Relaxed surfaces of Hg3MgSe4 (P-43m)

Miller indices refer to the conventional cell with roughly a = 6.1 Å. A slab's termination, or an adsorbate's site, needn't be the most stable one. Unless it was free, the lattice is the bulk crystal's, which may come from another functional.

A (100) slab (9 Hg, 3 Mg and 12 Se atoms), relaxed in r2SCAN+rVV10:
24
Lattice="6.0891 0 0 0 6.0891 0 0 0 32.5874" pbc="T T F"
Hg 3.045 0 8.511
Se 4.829 1.678 8.659
Se 1.26 4.412 8.659
Mg 0 0 10.225
Hg 3.045 3.045 10.181
Se 1.576 1.404 11.713
Se 4.514 4.685 11.713
Hg 0 3.045 13.002
Hg 3.045 0 13.519
Se 4.69 1.567 14.809
Se 1.399 4.522 14.809
Mg 0 0 16.294
Hg 3.045 3.045 16.294
Se 1.567 1.399 17.779
Se 4.522 4.69 17.779
Hg 0 3.045 19.069
Hg 3.045 0 19.585
Se 4.685 1.576 20.874
Se 1.404 4.514 20.874
Mg 0 0 22.363
Hg 3.045 3.045 22.406
Se 1.678 1.26 23.928
Se 4.412 4.829 23.928
Hg 0 3.045 24.076

A (110) slab (9 Hg, 3 Mg and 12 Se atoms), relaxed in r2SCAN+rVV10 with the first 8 atoms held:
24
Lattice="6.0891 0 0 0 8.6113 0 0 0 25.1386" pbc="T T F"
Hg 3.045 2.153 11.52
Se 1.484 4.306 11.466
Hg 3.045 6.458 11.52
Se 1.484 0 11.575
Mg 0 0 13.673
Se 4.605 2.098 13.673
Hg 0 4.306 13.673
Se 4.605 6.513 13.673
Se 1.498 0 6.97
Se 1.338 4.306 7.106
Hg 2.648 2.185 7.781
Hg 2.648 6.427 7.781
Hg 0.164 0 9.223
Mg 0.029 4.306 9.307
Se 4.677 2.176 9.412
Se 4.677 6.435 9.412
Se 1.551 0 15.723
Se 1.572 4.306 15.823
Hg 3.167 2.135 15.961
Hg 3.167 6.476 15.961
Mg 5.727 4.306 17.43
Hg 5.684 0 17.463
Se 4.534 2.211 18.2
Se 4.534 6.401 18.2

A (110) slab (9 Hg, 3 Mg and 12 Se atoms), relaxed in r2SCAN+rVV10:
24
Lattice="6.0891 0 0 0 8.6113 0 0 0 27.237" pbc="T T F"
Se 1.253 4.495 7.012
Hg 3 3.147 7.965
Se 4.315 6.291 9.04
Mg 6.052 4.297 9.144
Se 4.806 1.998 9.27
Hg 6.025 7.737 10.064
Hg 3.251 2.451 11.3
Se 1.411 4.317 11.378
Hg 3.158 6.361 11.427
Se 1.656 0.063 11.587
Se 4.516 1.968 13.618
Hg 0.021 4.08 13.618
Se 4.674 6.413 13.618
Mg 0.068 8.55 13.618
Se 1.656 0.063 15.65
Hg 3.158 6.361 15.81
Hg 3.251 2.451 15.937
Se 1.411 4.317 15.859
Hg 6.025 7.737 17.173
Se 4.806 1.998 17.967
Mg 6.052 4.297 18.093
Se 4.315 6.291 18.197
Hg 3 3.147 19.272
Se 1.253 4.495 20.225

A (110) slab (15 Hg, 5 Mg and 20 Se atoms), relaxed in r2SCAN+rVV10:
40
Lattice="6.0891 0 0 0 8.6113 0 0 0 35.8483" pbc="T T F"
Se 1.254 4.516 7.022
Hg 3.001 3.166 7.971
Se 4.336 6.326 9.022
Mg 6.055 4.315 9.155
Se 4.804 2.016 9.278
Hg 6.03 7.764 10.088
Hg 3.248 2.464 11.31
Se 1.388 4.311 11.404
Hg 3.113 6.348 11.365
Se 1.66 0.073 11.627
Se 4.529 2.01 13.625
Se 4.673 6.431 13.55
Mg 0.027 8.577 13.63
Hg 0.017 4.12 13.695
Hg 3.089 6.538 15.64
Se 1.481 0.02 15.74
Se 1.512 4.35 15.849
Hg 3.043 2.198 15.854
Se 4.684 2.126 17.924
Mg 6.082 4.287 17.924
Se 4.507 6.32 17.924
Hg 6.077 8.408 17.924
Hg 3.043 2.198 19.995
Se 1.512 4.35 20
Se 1.481 0.02 20.108
Hg 3.089 6.538 20.208
Se 4.529 2.01 22.224
Hg 0.017 4.12 22.153
Mg 0.027 8.577 22.218
Se 4.673 6.431 22.298
Se 1.66 0.073 24.222
Se 1.388 4.311 24.444
Hg 3.248 2.464 24.539
Hg 3.113 6.348 24.483
Hg 6.03 7.764 25.76
Se 4.804 2.016 26.571
Mg 6.055 4.315 26.693
Se 4.336 6.326 26.826
Hg 3.001 3.166 27.877
Se 1.254 4.516 28.826

A (211) slab (15 Hg, 5 Mg and 20 Se atoms), relaxed in r2SCAN+rVV10 with the first 12 atoms held:
40
Lattice="8.6113 0 0 0 10.5467 0 0 0 26.7808" pbc="T T F"
Hg 2.153 3.516 12.132
Hg 6.458 3.516 12.132
Se 2.098 6.174 12.163
Se 6.513 6.174 12.163
Se 4.306 9.69 13.312
Mg 0 7.031 13.375
Hg 4.306 7.031 13.375
Se 0 9.601 13.375
Hg 2.153 0 14.618
Hg 6.458 0 14.618
Se 2.207 2.659 14.649
Se 6.404 2.659 14.649
Se 2.03 2.855 7.115
Se 8.418 6.228 8.168
Se 4.278 6.313 8.16
Hg 2.021 0.772 8.392
Mg 0.312 3.87 8.713
Hg 3.916 3.935 8.857
Se 6.279 9.763 9.291
Hg 2.003 6.745 9.441
Hg 6.374 7.1 9.642
Se 2.09 9.482 10.013
Mg 4.376 10.364 10.847
Se 4.312 2.451 10.917
Se 8.596 2.553 10.85
Hg 8.139 10.311 10.91
Se 3.877 6.102 15.842
Se 8.26 6.122 15.775
Mg 4.347 3.586 15.881
Hg 8.584 3.381 16.014
Hg 5.935 7.379 16.538
Se 2.084 9.412 17.047
Se 6.374 9.799 17.233
Mg 0.066 0.262 17.654
Hg 3.725 0.615 17.721
Hg 1.236 6.541 17.676
Se 4.684 2.797 18.334
Se 0.025 2.615 18.51
Hg 2.334 3.82 18.993
Se 2.39 6.247 19.809

A (211) slab (24 Hg, 8 Mg and 32 Se atoms), relaxed in r2SCAN+rVV10 with the first 11 atoms held:
64
Lattice="8.6113 0 0 0 10.5467 0 0 0 34.2384" pbc="T T F"
Hg 0 3.516 15.861
Mg 4.306 3.516 15.861
Se 4.306 6.086 15.861
Hg 2.153 7.031 17.103
Hg 6.458 7.031 17.103
Se 2.098 9.69 17.135
Se 6.513 9.69 17.135
Mg 0 0 18.346
Hg 4.306 0 18.346
Se 0 2.57 18.346
Se 4.306 2.659 18.284
Se 2.079 2.94 7.232
Se 4.432 6.262 8.061
Se 8.363 6.256 8.123
Hg 2.014 0.85 8.498
Mg 0.353 3.942 8.8
Hg 2.085 6.958 8.886
Hg 3.996 3.986 9.037
Se 6.35 9.884 9.355
Hg 6.387 7.244 9.649
Se 2.106 9.474 10.023
Se 8.565 2.495 10.843
Mg 4.376 10.416 10.888
Se 4.27 2.5 11.079
Hg 8.078 10.129 11.165
Se 2.012 6.218 11.891
Hg 6.541 3.649 12.073
Se 6.446 6.268 12.146
Hg 1.971 3.601 12.193
Hg 4.083 6.857 13.332
Mg 0.016 6.98 13.34
Se 4.419 9.58 13.318
Se 0.078 9.565 13.564
Hg 2.384 0.023 14.618
Hg 6.469 0.074 14.65
Se 6.406 2.704 14.613
Se 2.208 2.664 14.66
Se 0.007 6.167 15.785
Hg 2.159 3.591 19.518
Se 6.374 6.118 19.58
Se 2.187 6.226 19.649
Hg 6.454 3.431 19.666
Se 8.599 9.596 20.733
Mg 4.345 7.065 20.806
Se 4.228 9.626 20.844
Hg 8.533 6.874 20.921
Hg 6.456 0.044 21.912
Se 2.107 2.638 22.026
Hg 2.026 10.524 22.145
Se 6.503 2.683 22.202
Se 4.076 6.089 23.198
Mg 0.099 3.538 23.352
Se 8.279 6.067 23.399
Hg 4.162 3.33 23.528
Hg 1.81 7.317 23.967
Se 6.348 9.401 24.405
Se 2.051 9.762 24.715
Mg 4.359 0.242 25.076
Hg 5.638 6.555 25.126
Hg 7.97 0.573 25.153
Se 0.391 2.715 25.798
Se 4.35 2.576 26
Hg 6.671 3.79 26.451
Se 6.723 6.207 27.289

A (320) slab (42 Hg, 14 Mg and 56 Se atoms), relaxed in r2SCAN+rVV10 with the first 44 atoms held:
112
Lattice="12.1782 0 0 0 21.9546 0 0 0 26.1417" pbc="T T F"
Se 4.605 9.764 10.971
Se 10.694 9.764 10.971
Se 1.484 20.677 11.013
Se 7.573 20.677 11.013
Hg 3.045 0.844 11.382
Hg 9.134 0.844 11.382
Mg 0 11.822 11.382
Mg 6.089 11.822 11.382
Se 1.484 2.966 11.751
Se 7.573 2.966 11.751
Se 4.605 13.879 11.794
Se 10.694 13.879 11.794
Hg 3.045 5.066 12.226
Hg 9.134 5.066 12.226
Hg 0 16.044 12.226
Hg 6.089 16.044 12.226
Se 1.484 7.167 12.702
Se 7.573 7.167 12.702
Se 4.605 18.208 12.659
Se 10.694 18.208 12.659
Hg 3.045 9.289 13.071
Hg 9.134 9.289 13.071
Mg 0 20.266 13.071
Mg 6.089 20.266 13.071
Se 1.484 11.41 13.44
Se 7.573 11.41 13.44
Se 4.605 0.369 13.482
Se 10.694 0.369 13.482
Hg 0 2.533 13.915
Hg 6.089 2.533 13.915
Hg 3.045 13.511 13.915
Hg 9.134 13.511 13.915
Se 4.605 4.698 14.348
Se 10.694 4.698 14.348
Se 1.484 15.611 14.391
Se 7.573 15.611 14.391
Mg 0 6.755 14.76
Mg 6.089 6.755 14.76
Hg 3.045 17.733 14.76
Hg 9.134 17.733 14.76
Se 1.484 19.854 15.129
Se 7.573 19.854 15.129
Se 4.605 8.813 15.171
Se 10.694 8.813 15.171
Se 4.33 14.865 7.069
Se 7.74 3.512 7.574
Se 1.139 3.779 7.562
Se 10.514 14.961 7.571
Hg 7.85 5.896 7.99
Se 4.178 18.856 8.098
Se 1.16 7.932 8.163
Se 7.23 8.316 8.16
Se 10.509 19.044 8.238
Hg 2.954 2.313 8.286
Mg 5.489 16.666 8.287
Hg 0.115 13.48 8.377
Hg 2.52 5.78 8.615
Mg 11.741 16.919 8.673
Se 10.403 1.36 9.12
Se 7.274 12.267 9.147
Se 4.804 1.088 9.331
Hg 2.725 9.427 9.338
Hg 8.663 10.12 9.439
Hg 3.857 14.153 9.365
Hg 5.805 20.176 9.352
Hg 11.631 21.108 9.375
Se 1.785 12.1 9.537
Mg 6.252 3.27 9.558
Hg 8.955 14.17 9.713
Mg 11.922 3.32 9.767
Se 10.439 5.429 9.977
Se 7.458 16.484 9.979
Se 4.63 5.369 10.071
Se 1.537 16.247 10.075
Hg 9.196 18.502 10.447
Hg 6.226 7.564 10.474
Hg 2.915 18.441 10.505
Hg 12.029 7.36 10.558
Hg 9.004 0.136 15.636
Hg 5.94 11.217 15.584
Hg 3.107 0.075 15.695
Hg 0.137 11.013 15.668
Se 7.626 2.33 16.067
Se 10.719 13.208 16.071
Se 1.369 2.093 16.162
Se 4.35 13.148 16.165
Hg 2.866 4.407 16.429
Mg 5.833 15.257 16.374
Se 7.874 6.477 16.604
Mg 0.163 15.307 16.583
Hg 2.574 8.457 16.703
Hg 9.946 4.424 16.777
Hg 8.814 9.15 16.803
Se 10.893 17.489 16.811
Hg 5.542 19.424 16.766
Hg 11.894 20.356 16.79
Se 1.185 6.31 16.995
Se 4.314 17.217 17.022
Mg 5.651 1.658 17.469
Hg 8.61 12.797 17.526
Hg 6.204 5.097 17.765
Mg 11.578 1.911 17.855
Hg 9.043 16.264 17.855
Se 4.42 21.488 17.903
Se 1.141 10.261 17.982
Se 7.249 10.645 17.979
Se 10.267 21.676 18.044
Hg 1.761 12.681 18.151
Se 4.425 3.616 18.57
Se 7.229 14.798 18.579
Se 1.651 15.065 18.568
Se 10.419 3.712 19.073
